Relaxed point defects in Pb3SnTe4 (P4/mmm)

Each is one defect in a periodic cell, named by the atoms that it adds and removes. Nearby atoms may have rearranged, and its site needn't be the most stable one. Unless it was free, the lattice is the bulk crystal's, which may come from another functional.

One interstitial Co atom (CoPb24Sn8Te32, net moment 1 μB), relaxed in r2SCAN+rVV10 with the lattice free:
65
Lattice="-9.1413 -9.1471 -0.0239 -9.1469 9.1526 -0.0054 27.4116 -0.0214 -12.9111" pbc="T T T"
Pb 13.674 -4.595 -12.873
Te 11.444 -2.305 -12.928
Pb 9.097 -0.029 -12.892
Pb 13.705 0.01 -12.891
Pb 18.245 -0.021 -12.872
Pb 22.848 -0.041 -12.873
Te 20.585 2.243 -12.901
Pb 13.667 4.55 -12.862
Pb 18.303 4.562 -12.883
Te 9.129 4.54 -9.761
Pb 11.404 -6.901 -9.666
Te 9.159 -4.607 -9.686
Te 13.721 -4.613 -9.67
Pb 6.821 -2.335 -9.679
Pb 11.412 -2.297 -9.666
Pb 15.942 -2.286 -9.698
Te 4.565 -0.053 -9.683
Te 9.134 -0.043 -9.684
Te 13.711 -0.013 -9.67
Te 18.28 -0.034 -9.666
Pb 6.799 2.232 -9.717
Pb 11.384 2.264 -9.691
Pb 15.977 2.284 -9.658
Te 13.693 4.535 -9.677
Pb 11.39 6.823 -9.659
Sn 8.743 4.551 -6.728
Sn 9.109 -4.49 -6.453
Te 2.25 -2.32 -6.456
Te 6.915 -2.326 -6.471
Te -2.328 -2.212 -6.494
Te 6.821 2.134 -6.48
Te -2.268 2.241 -6.482
Te 2.335 2.243 -6.468
Te 11.413 2.203 -6.464
Te 2.304 6.797 -6.467
Sn 4.322 -4.576 -6.362
Sn 8.983 -0.052 -6.414
Sn -0.164 0.02 -6.424
Sn 4.509 0.015 -6.412
Sn -4.53 0.066 -6.429
Sn 4.392 4.564 -6.412
Co 1.679 -4.685 -5.418
Pb -2.272 -6.861 -3.254
Te -4.553 -4.598 -3.318
Te 0.085 -4.585 -3.318
Pb -2.277 -2.322 -3.25
Te -9.136 -0.024 -3.313
Te -4.525 -0.03 -3.298
Te -0.002 -0.009 -3.295
Te 4.619 0.005 -3.281
Te -4.571 4.564 -3.27
Te 0.025 4.561 -3.311
Pb -6.848 -2.283 -3.239
Pb 2.299 -2.242 -3.2
Pb -6.844 2.212 -3.189
Pb -2.291 2.299 -3.242
Pb 2.278 2.267 -3.226
Pb -2.304 6.839 -3.234
Pb -9.154 -4.567 -0.069
Te -6.842 -6.882 -0.038
Te -11.412 -2.294 -0.036
Te -6.84 -2.296 -0.026
Te -11.399 2.291 -0.038
Te -2.269 2.271 -0.019
Te -11.406 6.835 -0.03
